Relaxed structures from a DFT study of P on N's site in ScAl7N8 (Cm)

They can include metastable forms and reference structures, such as a clean host or a free molecule. Learned potentials proposed many of the starting structures, and made any amorphous part.

A periodic cell (Al56N63PSc8, charge +4), relaxed in r2SCAN:
128
Lattice="-10.0372 -6.3218 -0.0035 10.0372 -6.3218 0.0035 0.0141 -6.3218 10.9645" pbc="T T T"
N -2.852 -9.515 0.037
Sc 4.829 -9.511 0.002
N 2.04 -9.448 0.004
N 7.059 -6.353 0.029
N -7.828 -6.318 0.004
Sc 0.041 -6.287 0.014
N 2.094 -6.319 0.008
Al 5.066 -6.314 0.025
N -2.994 -3.406 -0.001
Al 0.094 -3.185 0.006
N 1.987 -3.179 0.003
P -3.466 -5.25 0.084
Al -2.38 -11.11 0.948
N -0.328 -11.011 0.945
N -4.985 -5.078 0.883
Al 1.903 -11.028 0.965
Al -7.536 -8.027 1.027
N -0.523 -7.975 1.004
N -5.672 -7.883 0.998
Al 7.534 -7.896 0.999
Al 2.584 -7.844 0.975
N 4.483 -7.812 0.993
Al 2.584 -4.762 0.962
N 4.476 -4.827 0.978
N -0.64 -1.753 0.994
N -0.356 -4.625 1.091
Al -2.305 -8.201 1.177
Al -2.066 -4.341 1.496
Al -4.96 -11.08 2.744
N -3.02 -11.075 2.732
Al -4.99 -7.874 2.74
Al 0.004 -11.057 2.834
N 1.926 -11.05 2.791
N -8.126 -7.931 2.781
N -3.073 -7.854 2.789
Al 0.102 -7.906 2.794
N 1.989 -7.919 2.768
Al 5.068 -7.897 2.771
N 6.975 -7.911 2.79
Al -4.869 -4.795 2.812
N 2.05 -4.727 2.801
Al 0.012 -1.619 2.781
Al 0.196 -4.734 2.874
N -3.006 -4.693 3.015
N -0.641 -9.466 3.525
N -5.647 -6.313 3.509
N 4.526 -9.518 3.632
N 4.45 -6.33 3.552
N -0.63 -3.183 3.574
N -0.528 -12.66 3.672
Al 2.514 -12.651 3.652
Al -2.437 -12.643 3.678
Al -7.406 -9.479 3.695
N -5.495 -9.469 3.658
Al -2.519 -9.488 3.686
Al 2.618 -9.492 3.666
N -0.468 -6.328 3.694
Al 2.574 -6.33 3.672
Al 7.536 -9.415 3.835
Al -2.375 -6.318 3.756
Sc 0.013 -15.779 5.523
Sc -5.022 -12.637 5.498
N -2.949 -12.635 5.484
Al 0.051 -12.637 5.525
N 1.998 -12.64 5.496
Sc 5.011 -12.645 5.481
N -7.964 -9.46 5.487
Al -4.978 -9.469 5.514
N -3.029 -9.458 5.492
Sc 0.015 -9.469 5.475
N 2.085 -9.492 5.47
Al 5.046 -9.49 5.537
N -2.955 -6.321 5.533
Al 0.064 -6.32 5.546
N 2.01 -6.322 5.51
N 6.993 -9.447 5.611
Al 2.565 -14.22 6.435
Al 2.562 -11.053 6.431
Al -7.482 -11.03 6.399
Al -2.449 -11.045 6.358
Al -2.464 -7.885 6.442
Al 2.557 -7.93 6.411
Al -2.471 -14.181 6.459
N -0.594 -14.1 6.499
N -0.568 -11.139 6.468
Al 7.573 -11.073 6.466
N -5.613 -10.952 6.454
N 4.447 -10.98 6.486
N -5.59 -7.987 6.483
N 4.431 -8.001 6.468
N -0.584 -7.814 6.47
N -0.583 -4.826 6.471
N -3.101 -10.988 8.125
Al 0.036 -14.163 8.238
N 1.938 -14.18 8.248
Al -10.024 -11.058 8.215
Al 0.049 -11.066 8.225
N 1.946 -11.081 8.248
N -8.129 -11.036 8.209
Al -5.014 -11.034 8.196
Al 5.068 -11.043 8.239
Al -4.973 -7.905 8.232
Al 0.018 -7.91 8.207
N 1.91 -7.92 8.222
Al 5.015 -7.925 8.226
N -3.11 -14.205 8.287
N 6.981 -11.033 8.284
N -3.065 -7.918 8.266
Al -2.519 -12.561 8.901
Al -7.551 -12.633 8.967
N -5.642 -9.477 9.03
N -0.598 -6.323 9.026
Al -2.414 -15.781 9.137
N -0.508 -15.769 9.13
Al 2.505 -15.779 9.075
N -5.658 -12.644 9.065
N -0.676 -12.604 9.073
Al 2.616 -12.633 9.142
Al 7.544 -12.642 9.119
Al -2.422 -9.494 9.073
Al 2.531 -9.494 9.113
N 4.41 -9.482 9.052
N 4.529 -12.639 9.16
N -0.528 -9.487 9.167
Al 0.051 -15.741 10.92
Al -5.842 -12.725 10.918
Sc 0.019 -6.464 10.912
Sc -4.953 -15.813 10.958

A periodic cell (Al56N63PSc8, charge -1, atomic moments summing to 0.4 μB), relaxed in r2SCAN:
128
Lattice="-10.0372 -6.3218 -0.0035 10.0372 -6.3218 0.0035 0.0141 -6.3218 10.9645" pbc="T T T"
N -2.956 -9.569 0.007
Al 0.034 -9.504 0.024
N 1.957 -9.486 0.003
Sc -5.048 -9.449 0.013
Al -5.353 -6.321 0.028
P -3.066 -6.322 0
Al 5.013 -6.321 0.034
N 6.972 -6.322 0.013
Sc -5.05 -3.193 0.013
N 1.956 -3.158 0.003
N -2.956 -3.076 0.009
Al 0.033 -3.139 0.025
Al -2.48 -11.098 0.947
Al 2.489 -7.869 0.93
Al 2.489 -4.775 0.93
N -0.589 -10.994 0.998
Al 2.469 -11.047 0.976
Al -7.568 -7.919 0.972
Al 7.556 -7.868 0.952
N -5.726 -7.837 1.043
N 4.39 -7.81 0.982
N -5.726 -4.805 1.043
N 4.39 -4.832 0.981
N -0.59 -1.649 0.999
Al -2.371 -8.154 1.073
N -0.519 -8.079 1.05
N -0.519 -4.564 1.051
Al -2.371 -4.49 1.073
Al 5.02 -7.882 2.736
Al 5.02 -4.761 2.736
N -3.1 -11.085 2.757
Al -0.001 -11.047 2.766
N 1.895 -11.046 2.788
N -8.142 -7.919 2.784
Al -5.009 -7.887 2.754
N -3.1 -7.929 2.81
Al 0.054 -7.934 2.783
N 1.945 -7.918 2.776
N 6.937 -7.881 2.761
Al 10.037 -7.918 2.77
Al -5.009 -4.755 2.753
N -3.099 -4.715 2.81
Al 0.053 -4.71 2.784
N 1.945 -4.725 2.777
Al 2.491 -12.644 3.647
N -0.654 -9.49 3.566
N -5.659 -6.321 3.552
Al 2.506 -6.322 3.649
N 4.383 -6.322 3.55
N -0.654 -3.153 3.567
Al -2.462 -12.644 3.657
N -0.551 -12.643 3.669
Al -7.462 -9.483 3.664
N -5.554 -9.487 3.669
Al -2.535 -9.505 3.676
Al 2.575 -9.483 3.667
N 4.483 -9.478 3.672
Al 7.503 -9.461 3.68
Al -2.451 -6.322 3.652
N -0.53 -6.322 3.665
N -2.963 -12.644 5.472
Al 0.028 -12.644 5.505
N 1.983 -12.644 5.503
Sc 4.999 -12.644 5.489
N -7.97 -9.483 5.483
Al -5.006 -9.487 5.515
N -3.059 -9.479 5.5
Sc -0.006 -9.474 5.484
N 2.067 -9.483 5.486
Al 5.031 -9.478 5.519
N 6.978 -9.487 5.503
N -2.966 -6.322 5.478
Al 0.012 -6.322 5.516
N 1.968 -6.322 5.502
Sc 4.994 -6.322 5.487
Sc -0.006 -3.17 5.484
Al -2.471 -14.232 6.379
Al 2.555 -14.24 6.429
N -0.589 -14.139 6.448
Al -2.471 -11.056 6.379
N -0.589 -11.149 6.448
Al 7.546 -11.08 6.432
Al -7.497 -11.049 6.425
Al 2.555 -11.047 6.429
Al -2.491 -7.886 6.429
Al 2.54 -7.917 6.429
N -5.621 -10.971 6.472
N 4.434 -10.967 6.48
N -5.604 -7.998 6.476
N 4.416 -7.994 6.476
N -0.61 -7.807 6.471
N -0.61 -4.837 6.47
N -3.087 -14.266 8.158
Al -4.997 -14.234 8.233
Al 0.061 -14.227 8.202
N 1.952 -14.225 8.23
N -8.138 -11.068 8.224
Al -4.997 -11.054 8.233
Al 0.06 -11.061 8.202
N 1.952 -11.064 8.23
N -3.087 -11.022 8.158
Al 5.033 -11.043 8.246
N 6.943 -11.049 8.244
Al -5.005 -7.923 8.243
N -3.094 -7.918 8.24
Al -0.001 -7.889 8.226
N 1.899 -7.899 8.227
Al -0.001 -4.755 8.226
Al -2.408 -12.644 8.84
N -0.554 -12.644 8.916
N -5.651 -9.494 9.031
N 4.386 -9.472 9.035
N -0.645 -6.322 9.025
Al -2.45 -15.794 9.147
N -0.533 -15.798 9.142
Al 2.506 -15.813 9.122
Al -7.524 -12.644 9.094
N -5.642 -12.644 9.093
Al 7.506 -12.644 9.126
Al -2.451 -9.494 9.148
N -0.533 -9.489 9.142
Al 2.505 -9.476 9.123
Al 2.532 -12.644 9.162
N 4.467 -12.644 9.153
Sc -0.239 -12.643 10.95
N -7.946 -12.644 10.957
N 1.966 -12.644 10.96
Sc 0.003 -6.322 10.955

A periodic cell (Al56N63PSc8, charge +1, atomic moments summing to 0.6 μB), relaxed in r2SCAN:
128
Lattice="-10.0372 -6.3218 -0.0035 10.0372 -6.3218 0.0035 0.0141 -6.3218 10.9645" pbc="T T T"
N -2.928 -9.572 0.01
Sc -5.002 -9.48 0.005
Al 0.034 -9.502 0.013
N 1.964 -9.471 0.008
Al -5.667 -6.32 0.009
P -3.106 -6.323 0.023
Sc -0.061 -6.323 0.009
N 2.018 -6.322 0.002
Al 5.037 -6.322 0.03
N 6.987 -6.322 0.015
Sc -5.004 -3.163 0.005
N 1.964 -3.172 0.009
N -2.929 -3.072 0.01
Al 0.033 -3.142 0.013
Al -2.45 -11.111 0.948
Al 2.535 -7.88 0.948
Al 2.536 -4.764 0.948
N -0.553 -11.004 0.985
Al 2.49 -10.995 0.999
Al -7.546 -7.969 0.995
N -0.534 -8.037 1.018
N -5.675 -7.855 1.03
Al 7.586 -7.854 0.952
N 4.42 -7.813 0.983
N -5.677 -4.786 1.031
N 4.42 -4.829 0.983
N -0.536 -4.608 1.017
N -0.553 -1.639 0.985
Al -2.382 -8.166 1.101
Al -2.386 -4.478 1.101
Al 5.043 -7.882 2.746
Al 5.043 -4.761 2.745
N -3.077 -11.085 2.756
Al 0.015 -11.05 2.768
N 1.916 -11.045 2.788
Al -10.022 -7.915 2.764
N -8.121 -7.92 2.783
Al -4.992 -7.89 2.766
N -3.087 -7.932 2.823
Al 0.055 -7.926 2.781
N 1.949 -7.918 2.769
N 6.961 -7.881 2.76
Al -4.993 -4.753 2.767
N -3.087 -4.712 2.824
Al 0.054 -4.718 2.781
N 1.949 -4.726 2.768
N -5.646 -6.322 3.546
N 4.393 -6.321 3.545
N -0.639 -9.488 3.554
Al 2.514 -6.322 3.649
N -0.638 -3.156 3.553
Al -2.444 -12.644 3.663
N -0.529 -12.644 3.673
Al 2.507 -12.643 3.655
Al -7.453 -9.487 3.67
N -5.544 -9.488 3.667
Al -2.521 -9.51 3.686
Al 2.584 -9.478 3.674
N 4.493 -9.477 3.671
Al 7.517 -9.455 3.69
Al -2.441 -6.322 3.665
N -0.523 -6.322 3.662
N -2.953 -12.644 5.478
Al 0.04 -12.644 5.514
N 1.992 -12.644 5.506
Sc 5.012 -12.644 5.491
N -7.972 -9.477 5.483
Al -4.995 -9.483 5.513
N -3.044 -9.479 5.505
Sc -0.001 -9.481 5.485
N 2.065 -9.489 5.487
Al 5.042 -9.482 5.517
N 6.992 -9.487 5.508
Sc 10.037 -9.485 5.488
N -2.958 -6.322 5.484
Al 0.024 -6.322 5.514
N 1.978 -6.322 5.5
Sc 5.008 -6.322 5.48
Al -2.464 -14.233 6.382
Al 2.56 -14.237 6.433
Al -2.464 -11.056 6.383
Al 2.56 -11.05 6.433
Al 7.56 -11.081 6.432
Al -7.492 -11.044 6.413
Al -2.477 -7.884 6.429
Al 2.545 -7.921 6.417
N -0.581 -14.133 6.468
N -0.581 -11.155 6.468
N -5.615 -10.97 6.463
N 4.44 -10.968 6.482
N -5.597 -7.997 6.478
N 4.422 -7.995 6.466
N -0.594 -7.809 6.47
N -0.594 -4.835 6.469
N -3.086 -14.274 8.166
Al 0.055 -14.224 8.219
N 1.951 -14.214 8.242
N -8.122 -11.059 8.22
Al 0.054 -11.064 8.219
N 1.951 -11.074 8.242
N 6.964 -11.054 8.247
Al -4.993 -11.038 8.213
N -3.085 -11.015 8.167
Al 5.054 -11.047 8.241
Al -4.984 -7.918 8.238
N -3.074 -7.912 8.243
Al 0.011 -7.891 8.223
N 1.915 -7.907 8.225
Al 5.044 -7.928 8.216
Al 0.011 -4.753 8.223
Al -2.452 -12.645 8.83
Al -7.512 -12.643 9.031
N -0.595 -12.644 8.996
N -5.635 -9.489 9.041
N 4.402 -9.477 9.045
N -0.607 -6.322 9.049
Al -2.434 -15.809 9.136
N -0.522 -15.8 9.143
Al 2.518 -15.804 9.123
N -5.611 -12.643 9.078
Al 2.577 -12.644 9.145
Al 7.535 -12.644 9.135
Al -2.434 -9.479 9.136
N -0.523 -9.488 9.143
Al 2.517 -9.484 9.124
N 4.493 -12.644 9.153
Sc -9.937 -12.644 10.949
N -7.797 -12.643 10.954

A periodic cell (Al56N63PSc8, charge +3, atomic moments summing to 0.6 μB), relaxed in r2SCAN:
128
Lattice="-10.0372 -6.3218 -0.0035 10.0372 -6.3218 0.0035 0.0141 -6.3218 10.9645" pbc="T T T"
N -2.861 -9.526 0.024
N -7.838 -6.301 0.002
Sc 0.027 -6.274 0.033
N 2.088 -6.327 0.011
Al 5.084 -6.332 0.024
N 7.076 -6.295 0.023
Sc -4.985 -3.24 0.028
Al 0.066 -3.154 0.014
N 1.969 -3.191 0
N -2.919 -3.063 0.039
P -3.406 -6.04 0.234
N -4.836 -5.233 0.827
Al -2.38 -11.084 0.954
N -0.331 -10.991 0.967
Al 1.872 -11.01 0.962
Al -7.588 -8.034 1.035
N -0.572 -7.968 1.004
N -5.733 -7.931 1.015
Al 2.6 -7.874 0.951
N 4.487 -7.851 0.97
Al 7.594 -7.843 0.981
Al 2.582 -4.766 0.955
N 4.47 -4.844 0.983
N -0.545 -1.673 1.017
Al -2.39 -8.125 1.118
N -0.457 -4.591 1.055
Al -2.248 -4.372 1.206
Al -4.958 -11.088 2.741
N -3.019 -11.069 2.745
Al -5.016 -7.905 2.745
Al 5.089 -7.895 2.744
Al 0.03 -14.234 2.803
N 1.924 -11.053 2.789
Al 0 -11.048 2.848
N -8.115 -7.922 2.809
N -3.096 -7.879 2.808
Al 0.082 -7.908 2.776
N 1.979 -7.927 2.75
N 6.998 -7.875 2.786
Al -4.829 -4.816 2.79
Al 0.117 -4.708 2.823
N 2.003 -4.727 2.776
N -2.97 -4.689 2.903
N -0.642 -9.46 3.542
N -5.636 -6.314 3.5
N 4.434 -6.338 3.536
Al 2.618 -9.493 3.65
N 4.533 -9.536 3.59
Al 2.55 -6.331 3.647
N -0.597 -3.149 3.59
Al -2.435 -12.634 3.694
N -0.524 -12.638 3.7
Al 2.522 -12.644 3.655
Al -7.429 -9.492 3.691
N -5.513 -9.494 3.674
Al -2.52 -9.49 3.695
Al -2.376 -6.308 3.711
N -0.474 -6.323 3.675
Al 7.57 -9.423 3.755
Sc 0.023 -15.784 5.524
N -2.958 -12.631 5.502
Al 0.052 -12.636 5.543
N 2.006 -12.646 5.503
N -7.952 -9.472 5.492
Al -4.983 -9.484 5.528
N -3.036 -9.477 5.516
Sc 0.013 -9.487 5.484
N 2.086 -9.502 5.459
Al 5.062 -9.505 5.501
N 7.003 -9.467 5.546
Sc -5.023 -6.34 5.476
N -2.955 -6.322 5.498
Al 0.061 -6.322 5.523
N 2.013 -6.327 5.5
Sc 5.005 -6.325 5.49
Al -2.47 -14.207 6.423
Al 2.571 -14.233 6.442
Al -2.465 -11.056 6.414
Al 2.57 -11.057 6.43
Al 7.574 -11.077 6.435
Al -7.479 -11.038 6.406
N 4.431 -8.022 6.44
Al -2.467 -7.884 6.435
Al 2.557 -7.94 6.399
N -0.589 -14.107 6.499
N -0.583 -11.148 6.493
N -5.605 -10.967 6.475
N 4.454 -10.987 6.469
N -5.587 -7.999 6.495
N -0.586 -7.816 6.451
N -0.583 -4.834 6.458
N -3.107 -14.249 8.229
Al 0.051 -14.188 8.237
Al -5.02 -11.051 8.226
Al 0.045 -11.074 8.243
N 1.948 -11.092 8.245
Al 5.067 -11.055 8.229
N -8.127 -11.037 8.212
N -3.107 -11.019 8.234
Al -4.965 -7.928 8.249
Al 0.009 -7.916 8.195
N 1.905 -7.929 8.209
Al 5.018 -7.946 8.2
Al 0.013 -4.737 8.205
N 1.954 -14.198 8.254
N 6.977 -11.044 8.252
N -3.059 -7.919 8.251
Al -2.497 -12.638 8.901
N -5.674 -12.674 9.044
Al -7.562 -12.643 8.957
N 4.403 -9.493 9.04
N -0.604 -6.327 8.993
Al -2.427 -15.803 9.124
N -0.522 -15.783 9.125
Al 2.528 -15.789 9.113
N -0.655 -12.637 9.074
Al 7.54 -12.641 9.11
N -5.62 -9.497 9.084
Al 2.521 -9.502 9.116
Al 2.617 -12.643 9.151
N 4.532 -12.649 9.155
Al -2.425 -9.464 9.162
N -0.52 -9.486 9.159
Al 0.014 -15.727 10.926
Al -5.863 -12.782 10.896
Sc 0.008 -6.419 10.886
N 1.995 -15.765 10.964
Sc 5.075 -9.505 10.957

A periodic cell (Al56N63PSc8, charge +6), relaxed in r2SCAN:
128
Lattice="-10.0372 -6.3218 -0.0035 10.0372 -6.3218 0.0035 0.0141 -6.3218 10.9645" pbc="T T T"
Sc -4.942 -9.47 -0.001
N -2.826 -9.508 0.016
N 2.087 -9.452 0.008
Sc 4.765 -9.473 0.002
N -7.803 -6.314 0.023
N 2.107 -6.309 0.003
N -2.992 -3.356 0.2
P -3.363 -4.974 0.848
Al -2.357 -11.078 0.943
N -0.285 -11.04 0.943
Al 7.359 -7.784 0.947
Al 1.903 -11.032 0.968
Al -7.482 -8.004 1.029
N -0.498 -7.994 1
N -5.626 -7.854 1.022
Al 2.59 -7.829 0.972
N 4.511 -7.768 0.991
N -5.045 -4.977 0.965
Al 2.605 -4.753 0.953
N 4.481 -4.797 0.985
N -0.317 -4.622 1.026
N -0.745 -1.859 1.004
Al -2.292 -8.183 1.14
Al -1.55 -3.502 1.669
N -3.014 -4.717 2.575
Al -4.942 -11.07 2.741
N -2.997 -11.078 2.731
Al 0.024 -11.065 2.843
N 1.955 -11.052 2.802
Al 4.99 -11.09 2.847
Al -10.01 -7.912 2.78
N -8.134 -7.943 2.779
Al -4.965 -7.888 2.758
N -3.052 -7.874 2.768
Al 0.125 -7.939 2.785
N 2.016 -7.916 2.771
Al 5.038 -7.866 2.775
N 6.96 -7.905 2.773
Al 0.23 -4.846 2.807
N 2.062 -4.733 2.797
N -0.762 -3.24 3.418
N -0.617 -9.481 3.538
N -5.641 -6.331 3.539
N 4.463 -6.308 3.56
N -0.526 -12.675 3.672
Al 2.51 -12.661 3.671
Al -2.434 -12.63 3.693
Al -7.386 -9.492 3.694
N -5.482 -9.472 3.67
Al -2.496 -9.499 3.693
Al 2.604 -9.481 3.689
N 4.543 -9.489 3.67
Al -2.348 -6.356 3.666
N -0.46 -6.352 3.671
Al 2.594 -6.329 3.685
Al 7.378 -9.409 3.813
N -2.926 -6.307 5.449
Sc -0.003 -3.174 5.426
Al 0.058 -12.659 5.535
N 1.997 -12.652 5.502
Sc -5.015 -12.638 5.508
N -2.936 -12.649 5.502
N -7.978 -9.475 5.474
Al -4.96 -9.479 5.526
N -3.011 -9.477 5.512
Sc 0.018 -9.485 5.495
N 2.091 -9.492 5.487
Sc -5.008 -6.335 5.495
Al 0.082 -6.331 5.536
N 2.023 -6.326 5.51
Al 5.011 -9.491 5.577
N 6.97 -9.498 5.572
Al -2.457 -14.221 6.427
Al 2.576 -14.237 6.427
Al -2.449 -11.057 6.401
Al 2.569 -11.064 6.435
Al 7.599 -11.098 6.446
Al -7.468 -11.037 6.406
Al -2.449 -7.888 6.433
Al 2.566 -7.925 6.425
N -0.577 -14.167 6.458
N -0.572 -11.168 6.478
N -5.589 -10.958 6.476
N 4.448 -10.993 6.489
N -5.575 -7.997 6.481
N 4.443 -7.992 6.495
N -0.574 -7.807 6.471
N -0.556 -4.819 6.452
Al -4.984 -14.242 8.239
Al 0.083 -14.219 8.201
N 1.968 -14.194 8.237
Al -9.989 -11.07 8.208
N -8.096 -11.058 8.216
Al 0.086 -11.079 8.212
N 1.971 -11.073 8.25
N 7.004 -11.051 8.248
Al -4.998 -11.047 8.224
Al 5.089 -11.05 8.234
Al -4.957 -7.909 8.23
Al 0.038 -7.907 8.205
N 1.935 -7.914 8.236
N -3.069 -14.241 8.258
N -3.085 -11.046 8.25
N -3.042 -7.943 8.287
Al -2.39 -12.638 8.815
Al -7.506 -12.641 9.003
N -0.594 -12.649 9.036
N -5.618 -9.478 9.024
N 4.459 -9.485 9.05
N -0.574 -6.327 9.05
Al -2.382 -15.812 9.123
N -0.479 -15.793 9.123
Al 2.527 -15.79 9.063
N -5.588 -12.641 9.119
Al 2.628 -12.637 9.129
N 4.539 -12.641 9.145
Al 7.562 -12.641 9.1
Al -2.413 -9.523 9.148
N -0.517 -9.501 9.149
Al 2.59 -9.487 9.094
Al 0.075 -15.755 10.909
Al 0.219 -9.549 10.866
Sc 0.02 -6.517 10.929
Al -5.768 -12.69 10.96
Sc 0.059 -12.626 10.963
Al 5.055 -12.583 10.965
N 7.053 -12.595 10.955
N 2.069 -9.473 10.955

A periodic cell (Al56N63PSc8, charge +5, atomic moments summing to 0.4 μB), relaxed in r2SCAN:
128
Lattice="-10.0372 -6.3218 -0.0035 10.0372 -6.3218 0.0035 0.0141 -6.3218 10.9645" pbc="T T T"
Sc -4.935 -9.472 0
N -2.834 -9.542 0
Sc 4.76 -9.45 0.007
N 2.074 -9.45 0.007
Al -5.754 -6.368 -0.003
N -7.805 -6.31 0.026
N 2.071 -6.301 0.004
Al 5.025 -6.257 0.005
N -3.022 -3.282 0.214
Al -2.366 -11.063 0.948
N -0.293 -11.047 0.948
P -3.356 -4.918 0.878
Al 1.905 -11.026 0.967
Al -7.488 -7.998 1.025
Al -2.364 -8.019 0.95
N -0.509 -8.01 0.998
N -5.639 -7.857 1.024
Al 2.555 -7.824 0.973
N 4.474 -7.752 1.004
Al 7.349 -7.766 0.95
N -5.048 -4.958 0.971
Al 2.585 -4.753 0.951
N 4.461 -4.79 0.988
N -0.341 -4.612 1.031
N -0.747 -1.844 1.014
Al -1.559 -3.476 1.681
N -3.047 -4.668 2.636
Al -4.95 -11.064 2.741
N -3.01 -11.079 2.732
Al -4.955 -7.879 2.749
N -3.047 -7.857 2.708
Al 0.024 -14.223 2.789
Al 0.017 -11.061 2.844
N 1.947 -11.048 2.801
N -8.138 -7.938 2.781
Al 0.086 -7.943 2.769
N 1.987 -7.91 2.775
Al 5.021 -7.856 2.78
N 6.947 -7.893 2.779
Al 0.213 -4.844 2.805
N 2.047 -4.728 2.799
Al 4.98 -11.072 2.858
N -0.765 -3.226 3.424
N -0.622 -9.485 3.544
N -5.648 -6.325 3.537
Al -2.373 -6.351 3.65
N 4.448 -6.298 3.57
N -0.532 -12.668 3.676
Al 2.506 -12.656 3.67
Al -2.442 -12.619 3.699
Al -7.389 -9.487 3.693
N -5.484 -9.464 3.67
Al -2.502 -9.477 3.653
Al 2.58 -9.471 3.69
N 4.516 -9.473 3.679
N -0.481 -6.347 3.669
Al 2.577 -6.328 3.684
Al 7.368 -9.399 3.825
N -2.941 -6.315 5.444
Sc -0.007 -3.179 5.426
N -2.944 -12.653 5.505
Al 0.05 -12.659 5.538
N 1.992 -12.652 5.502
Sc -5.017 -12.64 5.516
N -7.979 -9.479 5.475
Al -4.955 -9.484 5.527
N -3.008 -9.488 5.508
Sc -0.008 -9.486 5.498
N 2.07 -9.491 5.491
Sc -5.021 -6.336 5.493
Al 0.064 -6.332 5.531
N 2.007 -6.324 5.511
Al 5.002 -9.487 5.581
N 6.959 -9.492 5.581
Al -2.457 -14.212 6.448
N -0.575 -14.173 6.448
Al 2.57 -14.239 6.428
Al -2.456 -11.082 6.441
Al 2.552 -11.062 6.439
Al 7.582 -11.1 6.441
Al -7.47 -11.04 6.411
Al -2.464 -7.895 6.431
Al 2.548 -7.925 6.428
N -0.578 -11.17 6.477
N -5.589 -10.96 6.486
N 4.433 -10.993 6.488
N -5.58 -8.002 6.48
N 4.422 -7.992 6.497
N -0.589 -7.804 6.475
N -0.571 -4.823 6.451
N -3.079 -14.269 8.238
Al 0.068 -14.218 8.2
N 1.96 -14.203 8.233
N -8.108 -11.063 8.217
Al -4.988 -11.058 8.238
Al 0.062 -11.096 8.217
Al 5.072 -11.058 8.235
N 6.986 -11.07 8.238
Al -4.973 -7.916 8.235
Al 0.022 -7.911 8.209
N 1.919 -7.914 8.24
Al 5.055 -7.932 8.24
Al 0.035 -4.753 8.211
N -3.08 -11.091 8.302
N 1.955 -11.072 8.252
N -3.057 -7.953 8.286
Al -2.442 -12.712 9.034
N -0.594 -12.659 9.019
Al -7.509 -12.643 9.01
N -5.629 -9.486 9.027
Al -2.401 -15.827 9.116
N -0.489 -15.802 9.117
Al 2.516 -15.796 9.069
N -5.6 -12.652 9.116
Al 2.598 -12.64 9.135
N 4.516 -12.647 9.15
Al 7.546 -12.648 9.104
Al 2.576 -9.489 9.097
N 4.444 -9.492 9.051
N -0.589 -6.331 9.051
Al -2.433 -9.533 9.162
N -0.532 -9.503 9.154
Al 0.043 -15.758 10.914
Al 0.204 -9.548 10.869
Sc 0.018 -6.515 10.929
Sc 0.004 -12.634 10.96
N 7.033 -12.587 10.957
N 2.051 -9.467 10.957

A periodic cell (Al28N31PSc4, charge +2), relaxed in r2SCAN:
64
Lattice="-5.0116 6.3218 5.4805 5.0116 6.3218 -5.4805 -5.0257 6.3218 -5.484" pbc="T T T"
Al 0.027 11.018 -8.181
N -0.638 9.439 -7.425
Al -2.521 9.411 -7.296
Al -2.445 12.61 -7.323
N -0.534 12.611 -7.317
N -3.063 9.432 -5.483
Sc 0.023 9.439 -5.498
Al -5 9.477 -5.49
N 2.087 9.518 -5.487
Sc -5.013 12.611 -5.496
N -2.947 12.609 -5.506
Al -5.002 15.744 -5.49
N -3.064 15.789 -5.482
Al -2.47 11.021 -4.615
Al -2.47 14.199 -4.617
N -0.633 7.805 -4.469
Al -2.535 7.936 -4.485
N -5.546 7.961 -4.498
N -5.619 10.942 -4.512
N -0.593 11.112 -4.518
N -5.618 14.279 -4.512
N -5.549 17.261 -4.498
Al 2.635 8.14 -4.385
Al -4.987 11 -2.769
N -3.082 10.975 -2.823
Al 0.018 11.011 -2.767
Al -4.986 14.221 -2.768
N -3.081 14.246 -2.825
N -3.088 4.694 -2.708
Al 0.033 4.724 -2.722
N 1.94 4.672 -2.667
Al -4.984 7.881 -2.7
N -3.087 7.882 -2.707
Al 0.035 7.851 -2.722
N 1.942 7.904 -2.668
Al -2.474 12.61 -2.183
N -0.621 6.288 -1.947
N -5.65 9.46 -1.944
Al -7.52 12.609 -1.939
N -5.586 12.61 -1.881
N -0.612 12.609 -1.95
Al -2.435 3.12 -1.831
N -0.53 3.123 -1.835
Al -2.506 6.288 -1.835
Al -7.534 9.487 -1.814
Al -2.435 9.457 -1.831
N -0.53 9.453 -1.836
Al -4.993 6.289 0.011
N -3.049 6.29 -0.001
N -2.926 9.379 -0.006
Sc -4.989 9.459 -0.017
Sc -9.965 12.61 -0.018
N -7.813 12.612 -0.015
Al -5.748 12.608 -0.003
P -3.034 12.609 0.001
Al -2.468 4.745 0.914
Al -2.466 7.832 0.916
N -5.604 7.786 0.963
Al -7.548 10.964 0.995
N -5.648 11.089 1.012
Al -2.379 10.757 1.095
N -3.09 4.721 2.73
Al -4.993 7.887 2.715
N -3.09 7.854 2.731

A periodic cell (Al28N31PSc4, charge +6), relaxed in r2SCAN:
64
Lattice="-5.0116 6.3218 5.4805 5.0116 6.3218 -5.4805 -5.0257 6.3218 -5.484" pbc="T T T"
Al 0.026 11.055 -8.137
Al -2.491 9.504 -7.253
N -0.619 9.498 -7.33
Al -2.443 12.643 -7.286
N -0.536 12.643 -7.239
N -2.789 6.321 -5.478
Sc -4.998 6.321 -5.372
Al -0.773 6.321 -5.413
Al -5.021 9.477 -5.441
N -3.095 9.454 -5.446
Sc -0.044 9.535 -5.391
N 2.032 9.499 -5.442
N -2.986 12.643 -5.447
Al -5.021 15.809 -5.441
N -3.095 15.832 -5.446
Al -2.64 11.02 -4.631
Al -2.64 14.266 -4.631
N -0.637 7.861 -4.458
N -5.577 10.965 -4.472
N -5.577 14.32 -4.472
N -5.618 7.986 -4.444
Al -2.52 7.973 -4.44
N -5.618 17.3 -4.444
Al 2.615 8.179 -4.336
N -0.741 11.247 -4.306
Al -1.482 12.643 -3.168
N -3.105 4.678 -2.67
Al 0.004 4.792 -2.708
N 1.92 4.756 -2.667
Al -4.986 7.909 -2.657
Al 0.004 7.85 -2.708
N 1.92 7.886 -2.667
N -3.105 7.965 -2.67
Al 0.18 10.875 -2.669
Al -5.111 10.98 -2.723
Al -5.111 14.306 -2.723
N -3.02 11.281 -2.608
N -3.02 14.005 -2.608
N -0.669 6.321 -1.93
Al -8.071 12.643 -1.881
N -0.1 12.643 -1.942
N -0.534 3.197 -1.774
Al -2.536 6.321 -1.824
N -0.534 9.445 -1.774
Al -7.502 9.46 -1.772
N -5.63 9.466 -1.85
Al -2.425 3.151 -1.748
Al -2.424 9.492 -1.748
N -5.129 12.643 -1.722
P -3.417 12.643 -1.563
Al -4.974 6.321 0.041
Sc -0.044 6.321 -0.016
N -2.979 9.465 0.038
N -3.053 6.321 0.052
Sc -5.056 9.429 0.089
Al -2.43 4.754 0.936
Al -2.43 7.888 0.935
Al -7.531 10.991 1.041
N -5.649 11.103 1.022
Al -2.397 10.785 1.145
N -5.752 7.717 1.175
N -2.975 4.679 2.744
N -2.975 7.964 2.744
Al -4.831 8.089 2.811
